Relaxed crystal structures

BiSb3 (R3m), relaxed in r2SCAN:
{"group": "R3m", "cell": {"a": 4.39, "c": 23.694}, "sites": [["Bi", "3a", 0, 0, 0.118], ["Sb", "3a", 0, 0, 0.3847], ["Sb", "3a", 0, 0, 0.621], ["Sb", "3a", 0, 0, 0.8918]]}

BiSb3 (R-3m), relaxed in r2SCAN:
{"group": "R-3m", "cell": {"a": 8.779, "c": 11.974}, "sites": [["Bi", "6c", 0, 0, 0.233], ["Sb", "18h", 0.4968, 0.5032, 0.2295]]}

BiSb3 (P21/m), relaxed in r2SCAN:
{"group": "P2_1/m", "cell": {"a": 4.728, "b": 4.377, "c": 12.901, "beta": 95.7}, "sites": [["Bi", "2e", 0.2253, 0.25, 0.0134], ["Sb", "2e", 0.2909, 0.25, 0.2472], ["Sb", "2e", 0.2067, 0.25, 0.5084], ["Sb", "2e", 0.2968, 0.25, 0.7353]]}

BiSb3 (R-3m), relaxed in r2SCAN:
{"group": "R-3m", "cell": {"a": 4.384, "c": 47.475}, "sites": [["Bi", "6c", 0, 0, 0.1843], ["Sb", "6c", 0, 0, 0.4291], ["Sb", "6c", 0, 0, 0.0645], ["Sb", "6c", 0, 0, 0.3177]]}

BiSb3 (P2/m), relaxed in r2SCAN:
{"group": "P2/m", "cell": {"a": 4.703, "b": 4.383, "c": 25.854, "beta": 95.67}, "sites": [["Bi", "2m", 0.0257, 0, 0.0595], ["Bi", "2n", 0.4798, 0.5, 0.0737], ["Sb", "2m", 0.9643, 0, 0.1982], ["Sb", "2n", 0.5491, 0.5, 0.1897], ["Sb", "2m", 0.052, 0, 0.3111], ["Sb", "2n", 0.4678, 0.5, 0.3203], ["Sb", "2m", 0.9608, 0, 0.4433], ["Sb", "2n", 0.5453, 0.5, 0.4339]]}

Sb3Te (R-3m), relaxed in r2SCAN:
{"group": "R-3m", "cell": {"a": 4.379, "c": 43.804}, "sites": [["Sb", "6c", 0, 0, 0.1852], ["Te", "6c", 0, 0, 0.4367], ["Sb", "6c", 0, 0, 0.0598], ["Sb", "6c", 0, 0, 0.3114]]}
